Monoclinic Li6Ac2As3P from first principles

This crystal was built from Li3AcP2 (P-3m1; itself a constructed crystal) by replacing 75% of the P by As in an ordered pattern.

HSE06: hybrid DFT, gave the structure
r2SCAN: meta-GGA DFT, relaxed for itself
PET-OMat-S: machine-learned potential, relaxed for itself

Computing times, on virtual CPUs of a shared Intel Xeon server
Method | k-points | One run
HSE06 | 4×4×4 | 3.3 min on 4 CPUs
r2SCAN | 6×6×6 | 3.9 min on 2 CPUs
r2SCAN+D3(BJ)-ATM | 6×6×6 | 2.9 min on 2 CPUs
PET-OMat-S | n/a | under 1 s on 1 CPU
One run is the wall time to compute the 12-atom cell from scratch, at fixed geometry with those k-points, plus any analysis of its bands, orbitals and charges, which differs between methods. Semilocal runs correct the energies, forces and stresses of HSE06 for a coarse k-mesh, and a single run's time leaves them out.

Spin-orbit coupling is left out of the properties listed below, though the crystal holds Ac. The formation energy's elemental references include orthorhombic P. The HSE06 k-mesh is coarse, which can put its gap about 0.05 eV off.

Property | Method and value
Band gap (eV) | HSE06 gives 1.13, r2SCAN gives 0.99
Formation energy (eV/atom) | HSE06 gives −1.125, r2SCAN gives −1.148, PET-OMat-S gives −0.985
Volume per atom (Å³) | HSE06 gives 19.96, r2SCAN gives 20.18, PET-OMat-S gives 20.19
Bulk modulus (GPa) | HSE06 gives 53, r2SCAN gives 52, PET-OMat-S gives 49

In HSE06 the gap is nearly direct in this ordered cell. PBEsol in a DFT program disagrees on the band gap, giving 0.54 eV.

At 0 K, PBEsol in a DFT program finds no imaginary vibration at the zone centre.

data_Li6Ac2As3P
_symmetry_space_group_name_H-M 'Cm'
_symmetry_Int_Tables_number 8
_cell_length_a 16.264
_cell_length_b 4.386
_cell_length_c 7.594
_cell_angle_alpha 90
_cell_angle_beta 117.82
_cell_angle_gamma 90
loop_
_atom_site_label
_atom_site_fract_x
_atom_site_fract_y
_atom_site_fract_z
Li1 0.9998 0 0.002
Li2 0.4973 0 0.4949
Li3 0.0679 0 0.4071
Li4 0.5676 0 0.8955
Li5 0.9365 0 0.6047
Li6 0.4327 0 0.0977
As1 0.3841 0 0.7167
As2 0.8846 0 0.2185
As3 0.6152 0 0.2819
P1 0.1177 0 0.7846
Ac1 0.2487 0 0.2466
Ac2 0.748 0 0.7501